Relaxed structures: Pm-3m ScAl3(110) on P63/mmc MnSb(10-10)

1 cell of ScAl3(110) on 1 of MnSb(10-10), with [001] along [1-210]; the film is strained by +1.1% and −0.1% in the plane and +0.0% along its normal. The learned potential PET-MAD placed the film on the substrate, for up to three pairs of terminations. DFT then relaxed up to 6 Å on each side of the interface, with the rest of the substrate held and the rest of the film rigid, and the same atoms of each slab alone.

The interface (12 Al, 8 Mn, 8 Sb and 4 Sc atoms), relaxed in r2SCAN+rVV10:
32
Lattice="4.1246 0 0 0 5.7632 0 0 0 38.4" pbc="T T F"
Sb 0 1.441 6.855
Mn 2.062 0 8.045
Mn 2.062 2.882 8.045
Sb 0 4.322 9.236
Sb 2.062 1.441 10.427
Mn 0 0 11.617
Mn 0 2.882 11.617
Sb 2.062 4.322 12.808
Sb 0 1.441 13.999
Mn 2.062 0.001 15.182
Mn 2.062 2.887 15.19
Sb 0 4.335 16.381
Sb 2.062 1.453 17.585
Mn 0 2.86 18.75
Mn 0 0.076 18.777
Sb 2.062 4.287 19.682
Al 0 1.604 21.258
Sc 0 4.52 21.587
Al 2.062 0.257 22.869
Al 2.062 3.105 22.913
Sc 0 1.69 24.275
Al 0 4.569 24.377
Al 2.062 0.25 25.744
Al 2.062 3.127 25.761
Al 0.001 1.694 27.215
Sc 0 4.576 27.233
Al 2.063 0.242 28.676
Al 2.064 3.146 28.676
Sc 4.123 1.694 30.063
Al 0.002 4.576 30.305
Al 2.061 0.192 31.476
Al 2.061 3.19 31.48

The strained slab of Pm-3m ScAl3(110) alone (12 Al and 4 Sc atoms), relaxed in r2SCAN+rVV10:
16
Lattice="4.1246 0 0 0 5.7632 0 0 0 23.04" pbc="T T F"
Al 4.123 1.71 6.508
Sc 4.123 4.591 6.505
Al 2.061 0.276 7.893
Al 2.061 3.143 7.894
Sc 4.123 1.709 9.427
Al 4.123 4.591 9.388
Al 2.061 0.254 10.802
Al 2.061 3.163 10.803
Al 0 1.707 12.274
Sc 4.124 4.59 12.292
Al 2.062 0.256 13.735
Al 2.063 3.16 13.735
Sc 4.122 1.707 15.122
Al 0.001 4.589 15.364
Al 2.06 0.205 16.535
Al 2.06 3.203 16.539

The interface (12 Al, 8 Mn, 8 Sb and 4 Sc atoms), relaxed in r2SCAN+rVV10:
32
Lattice="4.1246 0 0 0 5.7632 0 0 0 38.4" pbc="T T F"
Sb 0 1.441 6.912
Mn 2.062 0 8.102
Mn 2.062 2.882 8.102
Sb 0 4.322 9.293
Sb 2.062 1.441 10.484
Mn 0 0 11.674
Mn 0 2.882 11.674
Sb 2.062 4.322 12.865
Sb 0 1.441 14.056
Mn 2.062 5.747 15.214
Mn 2.062 2.874 15.272
Sb 0 4.372 16.439
Sb 2.062 1.32 17.621
Mn 0 2.798 18.645
Mn 0 0.032 18.982
Sb 2.062 4.101 19.907
Al 0 1.909 21.257
Al 4.124 5.052 21.605
Al 2.062 0.664 22.829
Sc 2.062 3.488 22.889
Al 4.124 2.034 24.275
Al 4.124 4.928 24.338
Sc 2.062 0.622 25.764
Al 2.062 3.505 25.752
Al 4.124 2.051 27.224
Al 0 4.946 27.226
Sc 2.061 3.499 28.601
Al 2.061 0.618 28.669
Al 4.124 2.075 30.16
Al 4.124 4.929 30.16
Al 2.062 3.503 31.522
Sc 2.059 0.622 31.553

The strained slab of Pm-3m ScAl3(110) alone (12 Al and 4 Sc atoms), relaxed in r2SCAN+rVV10:
16
Lattice="4.1246 0 0 0 5.7632 0 0 0 24" pbc="T T F"
Al 4.123 1.857 6.984
Al 4.122 4.841 6.983
Al 2.06 0.468 8.155
Sc 2.06 3.349 8.38
Al 4.123 1.893 9.772
Al 4.123 4.807 9.773
Sc 2.061 0.468 11.225
Al 2.061 3.35 11.211
Al 4.123 1.902 12.691
Al 4.123 4.798 12.694
Al 2.06 0.469 14.136
Sc 2.06 3.351 14.069
Al 4.123 1.926 15.627
Al 4.123 4.78 15.628
Sc 2.058 0.473 17.021
Al 2.061 3.355 16.99
